Relaxed structures: Fd-3m LaRu2(100) on Im-3m W(111)

3 cells of LaRu2(100) on 5 of W(111), with [001] along [1-21]; the film is strained by +1.1% and −2.8% in the plane and +2.2% along its normal. The learned potential PET-MAD placed the film on the substrate, for up to three pairs of terminations. DFT then relaxed up to 6 Å on each side of the interface, with the rest of the substrate held and the rest of the film rigid, and the same atoms of each slab alone.

The interface (21 La, 42 Ru and 65 W atoms), relaxed in r2SCAN+rVV10:
128
Lattice="0 7.7376 0 -11.1682 -3.8688 0 0 0 38.4" pbc="T T F"
W -8.93 -0.004 6.856
W -4.463 -0.004 6.856
W -11.163 3.865 6.856
W -6.696 3.865 6.856
W -2.229 3.865 6.856
W -8.928 -2.583 7.586
W -11.162 1.286 7.586
W -6.694 1.286 7.586
W -2.227 1.286 7.586
W -4.461 5.154 7.586
W -11.164 -1.295 8.373
W -6.697 -1.295 8.373
W -8.93 2.573 8.373
W -4.463 2.573 8.373
W -2.229 6.442 8.373
W -8.931 -0.002 9.343
W -4.463 -0.002 9.343
W -11.164 3.867 9.343
W -6.697 3.867 9.343
W -2.23 3.867 9.343
W -8.932 -2.581 10.259
W -11.165 1.288 10.259
W -6.698 1.288 10.259
W -2.231 1.288 10.259
W -4.464 5.157 10.259
W -11.166 -1.29 11.169
W -6.699 -1.29 11.169
W -8.933 2.579 11.169
W -4.465 2.579 11.169
W -2.232 6.447 11.169
W -8.935 0 12.092
W -4.467 0 12.092
W 0 0 12.092
W -6.701 3.869 12.092
W -2.234 3.869 12.092
W -8.939 -2.576 13.018
W -6.691 1.292 13.014
W -2.235 1.285 13.014
W -4.46 5.168 13.006
W -0.003 5.155 13.001
W -11.166 -1.297 13.91
W -6.693 -1.284 13.885
W -8.928 2.577 13.886
W -4.463 2.582 13.908
W -2.236 6.451 13.927
W -8.926 0.002 14.809
W -6.703 3.882 14.811
W -2.244 3.854 14.837
W 0 7.721 14.828
W -4.455 0.018 14.876
W -2.231 1.286 15.742
W -0.013 5.143 15.679
W -4.456 5.161 15.714
W -8.935 -2.582 15.761
W -6.687 1.318 15.75
W -6.685 -1.255 16.55
W -11.124 -1.316 16.599
W -8.925 2.57 16.593
W -4.533 2.609 16.655
W -2.253 6.427 16.672
W -8.944 0.061 17.493
W -6.798 3.972 17.527
W -0.016 7.615 17.541
W -2.173 3.787 17.563
W -4.331 0.032 17.68
Ru -11.127 1.046 18.346
Ru -1.984 1.247 18.372
Ru -4.654 5.259 18.354
Ru -7.036 -1.238 18.976
Ru -9.33 2.843 19.106
Ru -4.007 2.864 19.09
La -6.586 1.518 19.493
La -9.984 -1.913 19.635
La -2.292 6.046 19.913
Ru -6.821 4.287 20.066
Ru -1.421 3.232 20.206
Ru -3.538 0.867 20.519
Ru -5.118 -1.013 20.603
Ru -10.634 1.231 20.776
Ru -8.736 3.28 21.472
La -0.739 0.216 21.72
La -4.214 3.868 21.716
La -8.131 -0.052 21.792
Ru -11.038 -0.745 22.541
Ru -5.201 0.829 22.659
Ru -6.845 2.623 22.696
Ru -1.559 4.932 22.739
Ru -9.373 -2.599 22.78
Ru -3.454 -0.922 22.791
La -6.298 -2.014 23.63
La -2.557 2 23.713
La -10.055 1.967 23.803
Ru -10.924 -2.818 24.693
Ru -7.201 1.051 24.693
Ru -3.478 4.919 24.693
Ru -9.09 -0.915 24.765
Ru -5.367 2.954 24.765
Ru -1.644 6.823 24.765
La -4.481 0.035 25.705
La -8.203 3.904 25.705
La -0.758 3.904 25.705
Ru -7.207 -0.971 26.638
Ru -9.06 0.993 26.601
Ru -1.615 0.993 26.601
Ru -10.93 2.898 26.638
Ru -3.484 2.898 26.638
Ru -5.337 4.862 26.601
La -10.015 -1.88 27.605
La -6.292 1.989 27.605
La -2.57 5.857 27.605
Ru -10.922 1.018 28.599
Ru -3.477 1.018 28.599
Ru -7.199 4.887 28.599
Ru -5.442 -1.013 28.744
Ru -9.165 2.856 28.744
Ru -1.719 2.856 28.744
La -8.114 0.058 29.606
La -0.669 0.058 29.606
La -4.392 3.927 29.606
Ru -9.178 -2.818 30.432
Ru -10.97 -1.013 30.419
Ru -3.524 -1.013 30.419
Ru -5.456 1.05 30.432
Ru -7.247 2.856 30.419
Ru -1.733 4.919 30.432
La -10.632 1.365 31.605
La -3.187 1.365 31.605
La -6.91 5.233 31.605

The strained slab of Fd-3m LaRu2(100) alone (21 La and 42 Ru atoms), relaxed in r2SCAN+rVV10:
63
Lattice="0 7.7376 0 -11.1682 -3.8688 0 0 0 25.6" pbc="T T F"
La -10.036 -1.829 6.482
La -6.313 2.04 6.484
La -2.59 5.907 6.484
Ru -8.911 1.017 6.628
Ru -1.464 1.018 6.629
Ru -5.185 4.888 6.629
Ru -7.245 -0.913 6.665
Ru -10.966 2.956 6.663
Ru -3.522 2.954 6.663
Ru -11.058 0.94 8.05
Ru -5.194 -0.766 8.067
Ru -3.612 0.939 8.05
Ru -8.918 3.103 8.066
Ru -1.471 3.103 8.066
Ru -7.335 4.808 8.05
La -8.146 0.065 9.18
La -0.7 0.065 9.18
La -4.421 3.934 9.18
Ru -9.127 -2.736 10.027
Ru -10.872 -1.014 10.031
Ru -3.427 -1.014 10.033
Ru -5.404 1.134 10.028
Ru -7.149 2.856 10.031
Ru -1.68 5.002 10.028
La -6.293 -1.866 11.063
La -10.015 2.003 11.063
La -2.57 2.003 11.063
Ru -10.919 -2.783 12.07
Ru -9.085 -0.88 12.142
Ru -7.196 1.086 12.07
Ru -5.362 2.989 12.142
Ru -3.473 4.954 12.07
Ru -1.639 6.858 12.142
La -4.476 0.07 13.082
La -8.198 3.939 13.082
La -0.753 3.939 13.082
Ru -7.202 -0.935 14.015
Ru -9.055 1.028 13.978
Ru -1.61 1.028 13.978
Ru -10.925 2.933 14.015
Ru -3.479 2.933 14.015
Ru -5.332 4.897 13.978
La -10.01 -1.845 14.982
La -6.287 2.024 14.982
La -2.565 5.893 14.982
Ru -10.917 1.053 15.976
Ru -3.472 1.053 15.976
Ru -7.194 4.922 15.976
Ru -5.437 -0.978 16.12
Ru -9.16 2.891 16.12
Ru -1.714 2.891 16.12
La -8.109 0.093 16.983
La -0.664 0.093 16.983
La -4.387 3.962 16.983
Ru -9.174 -2.783 17.809
Ru -10.965 -0.978 17.796
Ru -3.519 -0.978 17.796
Ru -5.451 1.086 17.809
Ru -7.242 2.891 17.796
Ru -1.728 4.954 17.809
La -10.627 1.4 18.982
La -3.182 1.4 18.982
La -6.905 5.268 18.982

The interface (21 La, 42 Ru and 65 W atoms), relaxed in r2SCAN+rVV10:
128
Lattice="0 7.7376 0 -11.1682 -3.8688 0 0 0 38.4" pbc="T T F"
W -8.93 -0.004 6.957
W -4.463 -0.004 6.957
W -11.163 3.865 6.957
W -6.696 3.865 6.957
W -2.229 3.865 6.957
W -8.928 -2.583 7.687
W -11.162 1.286 7.687
W -6.694 1.286 7.687
W -2.227 1.286 7.687
W -4.461 5.154 7.687
W -11.164 -1.295 8.474
W -6.697 -1.295 8.474
W -8.93 2.573 8.474
W -4.463 2.573 8.474
W -2.229 6.442 8.474
W -8.931 -0.002 9.444
W -4.463 -0.002 9.444
W -11.164 3.867 9.444
W -6.697 3.867 9.444
W -2.23 3.867 9.444
W -8.932 -2.581 10.36
W -11.165 1.288 10.36
W -6.698 1.288 10.36
W -2.231 1.288 10.36
W -4.464 5.157 10.36
W -11.166 -1.29 11.27
W -6.699 -1.29 11.27
W -8.933 2.579 11.27
W -4.465 2.579 11.27
W -2.232 6.447 11.27
W -8.935 0 12.193
W -4.467 0 12.193
W 0 0 12.193
W -6.701 3.869 12.193
W -2.234 3.869 12.193
W -8.932 -2.582 13.105
W -6.695 1.291 13.099
W -2.231 1.296 13.13
W -4.471 5.16 13.13
W 0.001 5.163 13.097
W -6.688 -1.294 14.013
W -8.928 2.577 14.008
W -4.461 2.586 14.027
W -0.001 2.583 14.014
W -2.239 6.452 14.012
W -8.928 -0.003 14.926
W -4.457 0.004 14.93
W -0.007 0.001 14.932
W -6.693 3.857 14.95
W -2.245 3.888 14.935
W -8.924 -2.575 15.784
W -6.684 1.279 15.788
W 0 5.147 15.774
W -2.224 1.323 15.875
W -4.475 5.163 15.891
W -6.678 -1.328 16.735
W -8.93 2.571 16.699
W -0.036 2.611 16.737
W -4.434 2.612 16.828
W -2.24 6.478 16.771
W -8.888 -0.061 17.628
W -4.449 0.043 17.623
W -11.099 3.831 17.572
W -6.818 3.808 17.7
W -2.206 3.99 17.651
Ru -6.66 1.169 18.329
Ru -11.121 1.283 18.327
Ru -9.069 -2.575 18.354
La -2.02 1.56 19.233
La -4.785 5.277 19.3
Ru -2.199 6.569 19.45
Ru -10.232 -0.805 19.855
La -9.045 2.193 19.898
Ru -4.647 0.56 20.078
Ru -6.187 2.703 20.273
Ru -1.236 4.376 20.293
Ru -7.84 4.76 20.391
La -7.327 -0.348 21.024
La -11.12 -3.839 21.289
La -3.611 3.365 21.421
Ru -4.402 -1.157 22.044
Ru -2.652 0.603 22.235
Ru -0.689 2.742 22.206
Ru -10.087 0.693 22.254
Ru -6.198 4.654 22.321
Ru -8.084 2.798 22.351
La -9.16 -2.121 23.229
La -5.51 1.542 23.237
La -1.736 5.554 23.17
Ru -6.355 -1.265 24.099
Ru -10.077 2.604 24.099
Ru -2.632 2.604 24.099
Ru -8.232 0.65 24.184
Ru -0.786 0.65 24.184
Ru -4.509 4.519 24.184
La -11.09 -0.253 25.142
La -3.645 -0.253 25.142
La -7.368 3.616 25.142
Ru -8.227 -1.169 26.091
Ru -4.505 2.7 26.091
Ru -0.782 6.569 26.091
Ru -10.116 -3.134 26.164
Ru -6.393 0.735 26.164
Ru -2.671 4.603 26.164
La -9.2 1.699 27.098
La -1.754 1.699 27.098
La -5.477 5.567 27.098
Ru -9.952 -1.332 28.041
Ru -6.229 2.537 28.041
Ru -2.506 6.406 28.041
Ru -4.509 0.717 28.136
Ru -8.232 4.586 28.136
Ru -0.786 4.586 28.136
La -7.308 -0.231 29.142
La -11.03 3.638 29.142
La -3.585 3.638 29.142
Ru -4.325 -1.142 29.973
Ru -10.125 0.622 30
Ru -2.679 0.622 30
Ru -8.047 2.727 29.973
Ru -0.602 2.727 29.973
Ru -6.402 4.491 30
La -9.121 -2.216 31.262
La -5.399 1.653 31.262
La -1.676 5.522 31.262
Ru -6.086 -1.457 31.512
Ru -9.809 2.412 31.512
Ru -2.363 2.412 31.512

The strained slab of Fd-3m LaRu2(100) alone (21 La and 42 Ru atoms), relaxed in r2SCAN+rVV10:
63
Lattice="0 7.7376 0 -11.1682 -3.8688 0 0 0 26.88" pbc="T T F"
Ru -5.895 0.294 6.942
La -5.448 5.796 6.911
Ru -0.316 7.24 7.095
La -1.649 1.574 7.205
La -9.077 1.629 7.318
Ru -9.553 -2.732 7.507
Ru -10.37 -0.813 8.63
Ru -6.153 2.322 8.57
Ru -7.71 4.129 8.639
Ru -0.825 4.805 8.591
Ru -2.506 6.487 8.587
Ru -4.171 0.447 8.705
La -3.614 3.624 9.402
La -7.298 -0.432 9.479
La -10.925 3.686 9.743
Ru -4.545 -1.321 10.512
Ru -9.945 0.787 10.55
Ru -2.544 0.907 10.537
Ru -8.183 2.47 10.499
Ru -0.844 2.638 10.488
Ru -6.187 4.623 10.505
La -9.126 -2.195 11.596
La -5.438 1.638 11.561
La -1.738 5.531 11.573
Ru -6.347 -1.279 12.5
Ru -10.069 2.59 12.5
Ru -2.624 2.59 12.5
Ru -8.224 0.636 12.585
Ru -0.779 0.636 12.585
Ru -4.501 4.505 12.585
La -11.083 -0.267 13.543
La -3.637 -0.267 13.543
La -7.36 3.602 13.543
Ru -8.22 -1.183 14.492
Ru -4.497 2.686 14.492
Ru -0.774 6.555 14.492
Ru -10.108 -3.148 14.564
Ru -6.386 0.721 14.564
Ru -2.663 4.589 14.564
La -9.192 1.685 15.498
La -1.746 1.685 15.498
La -5.469 5.553 15.498
Ru -9.944 -1.346 16.442
Ru -6.221 2.523 16.442
Ru -2.499 6.392 16.442
Ru -4.501 0.703 16.537
Ru -8.224 4.572 16.537
Ru -0.778 4.572 16.537
La -7.3 -0.245 17.542
La -11.023 3.624 17.542
La -3.577 3.624 17.542
Ru -4.317 -1.156 18.373
Ru -10.117 0.608 18.401
Ru -2.671 0.608 18.401
Ru -8.04 2.713 18.373
Ru -0.594 2.713 18.373
Ru -6.394 4.477 18.401
La -9.113 -2.23 19.663
La -5.391 1.639 19.663
La -1.668 5.508 19.663
Ru -6.078 -1.471 19.913
Ru -9.801 2.398 19.913
Ru -2.355 2.398 19.913

The interface (21 La, 42 Ru and 65 W atoms), relaxed in r2SCAN+rVV10:
128
Lattice="0 7.7376 0 -11.1682 -3.8688 0 0 0 38.4" pbc="T T F"
W -8.93 -0.004 7.125
W -4.463 -0.004 7.125
W -11.163 3.865 7.125
W -6.696 3.865 7.125
W -2.229 3.865 7.125
W -8.928 -2.583 7.855
W -11.162 1.286 7.855
W -6.694 1.286 7.855
W -2.227 1.286 7.855
W -4.461 5.154 7.855
W -11.164 -1.295 8.643
W -6.697 -1.295 8.643
W -8.93 2.573 8.643
W -4.463 2.573 8.643
W -2.229 6.442 8.643
W -8.931 -0.002 9.613
W -4.463 -0.002 9.613
W -11.164 3.867 9.613
W -6.697 3.867 9.613
W -2.23 3.867 9.613
W -8.932 -2.581 10.528
W -11.165 1.288 10.528
W -6.698 1.288 10.528
W -2.231 1.288 10.528
W -4.464 5.157 10.528
W -11.166 -1.29 11.438
W -6.699 -1.29 11.438
W -8.933 2.579 11.438
W -4.465 2.579 11.438
W -2.232 6.447 11.438
W -8.935 0 12.361
W -4.467 0 12.361
W 0 0 12.361
W -6.701 3.869 12.361
W -2.234 3.869 12.361
W -8.936 -2.58 13.274
W -11.166 1.29 13.29
W -6.701 1.293 13.274
W -2.232 1.292 13.289
W -4.468 5.161 13.289
W -6.694 -1.288 14.171
W -8.934 2.578 14.177
W -4.462 2.587 14.185
W -0.002 2.575 14.185
W -2.231 6.45 14.177
W -8.928 0 15.083
W -4.46 0.01 15.094
W -6.7 3.865 15.097
W -2.24 3.884 15.095
W -0.007 7.727 15.111
W -8.922 -2.597 15.964
W -6.683 1.295 15.973
W -2.237 1.312 16.02
W -0.002 5.13 16.023
W -4.463 5.171 16.023
W -6.684 -1.295 16.878
W -8.961 2.567 16.892
W -4.444 2.612 16.941
W -0.033 2.57 16.889
W -2.238 6.453 16.949
W -8.782 -0.084 17.681
W -4.541 0.101 17.743
W -6.836 3.789 17.745
W -11.094 3.873 17.745
W -2.234 3.958 17.837
Ru -9.031 -2.637 18.587
Ru -6.795 1.321 18.678
La -10.604 0.975 19.444
La -2.048 1.432 19.411
La -4.955 5.254 19.405
Ru -2.433 6.54 19.54
Ru -7.915 3.226 20.122
Ru -4.982 0.1 20.204
Ru -1.975 4.212 20.367
La -7.95 -0.861 20.913
La -4.558 2.753 21.07
La -0.214 7.318 21.385
Ru -3.257 0.283 22.145
Ru -8.989 2.149 22.06
Ru -6.888 4.273 22.052
Ru -10.832 0.229 22.247
Ru -1.43 2.413 22.245
Ru -5.199 -1.519 22.29
La -6.372 1.2 23.136
La -2.551 5.184 23.114
La -9.702 -2.532 23.253
Ru -3.419 2.115 24.002
Ru -7.067 -1.68 24.142
Ru -8.969 0.356 24.107
Ru -10.815 2.213 24.131
Ru -5.218 4.039 24.073
Ru -1.483 0.369 24.172
La -4.338 -0.637 25.075
La -8.06 3.232 25.075
La -0.615 3.232 25.075
Ru -8.92 -1.553 26.024
Ru -5.197 2.316 26.024
Ru -1.475 6.185 26.024
Ru -10.809 -3.518 26.096
Ru -7.086 0.351 26.096
Ru -3.363 4.219 26.096
La -9.878 1.29 27.077
La -2.432 1.29 27.077
La -6.155 5.159 27.077
Ru -10.7 -1.695 28.034
Ru -6.977 2.174 28.034
Ru -3.254 6.042 28.034
Ru -5.225 0.378 28.066
Ru -8.948 4.246 28.066
Ru -1.502 4.246 28.066
La -7.974 -0.644 28.954
La -4.251 3.224 28.954
La -0.529 7.093 28.954
Ru -5.041 -1.492 30.003
Ru -10.868 0.247 30.035
Ru -3.423 0.247 30.035
Ru -8.764 2.376 30.003
Ru -1.318 2.377 30.003
Ru -7.146 4.116 30.035
La -9.86 -2.549 31.502
Ru -7.047 -1.619 31.477
Ru -8.75 0.28 31.475
Ru -1.305 0.28 31.475
La -6.138 1.32 31.502
Ru -10.77 2.25 31.477
Ru -3.325 2.25 31.477
Ru -5.027 4.149 31.475
La -2.415 5.189 31.502

The strained slab of Fd-3m LaRu2(100) alone (21 La and 42 Ru atoms), relaxed in r2SCAN+rVV10:
63
Lattice="0 7.7376 0 -11.1682 -3.8688 0 0 0 25.6" pbc="T T F"
La -7.248 3.731 6.388
La -10.385 0.682 6.793
La -2.122 1.432 6.84
Ru -5.074 0.073 7.827
Ru -9.222 3.7 7.795
Ru -3.392 6.056 7.837
Ru -10.857 -1.848 7.856
Ru -7.097 1.584 8.003
Ru -1.804 4.213 8.003
La -7.968 -1.134 8.597
La -4.538 3.231 8.727
La -0.672 6.894 8.967
Ru -5.333 -1.811 9.643
Ru -9.078 1.842 9.633
Ru -7.178 3.955 9.623
Ru -3.405 0.446 9.66
Ru -1.571 2.175 9.745
Ru -10.803 0.064 9.76
La -9.921 -2.852 10.746
La -6.262 1.035 10.755
La -2.572 5.022 10.816
Ru -8.974 0.032 11.648
Ru -7.125 -1.91 11.655
Ru -3.485 2.011 11.691
Ru -5.358 4.024 11.725
Ru -1.553 0.206 11.763
Ru -10.84 1.99 11.769
La -4.361 -0.838 12.668
La -8.084 3.031 12.668
La -0.638 3.031 12.668
Ru -8.944 -1.753 13.618
Ru -5.221 2.115 13.618
Ru -1.498 5.984 13.618
Ru -10.832 -3.719 13.69
Ru -7.11 0.15 13.69
Ru -3.387 4.019 13.69
La -9.901 1.089 14.671
La -2.456 1.089 14.671
La -6.178 4.958 14.671
Ru -10.723 -1.896 15.627
Ru -7.001 1.973 15.627
Ru -3.278 5.842 15.627
Ru -5.249 0.177 15.66
Ru -8.972 4.046 15.66
Ru -1.526 4.046 15.66
La -7.998 -0.845 16.548
La -4.275 3.024 16.548
La -0.552 6.893 16.548
Ru -5.065 -1.693 17.597
Ru -10.892 0.046 17.629
Ru -3.446 0.046 17.629
Ru -8.787 2.176 17.597
Ru -1.342 2.176 17.597
Ru -7.169 3.915 17.629
La -9.884 -2.75 19.096
Ru -7.071 -1.819 19.07
Ru -8.774 0.08 19.068
Ru -1.328 0.08 19.068
La -6.161 1.119 19.096
Ru -10.794 2.049 19.07
Ru -3.348 2.049 19.07
Ru -5.051 3.948 19.068
La -2.438 4.988 19.096
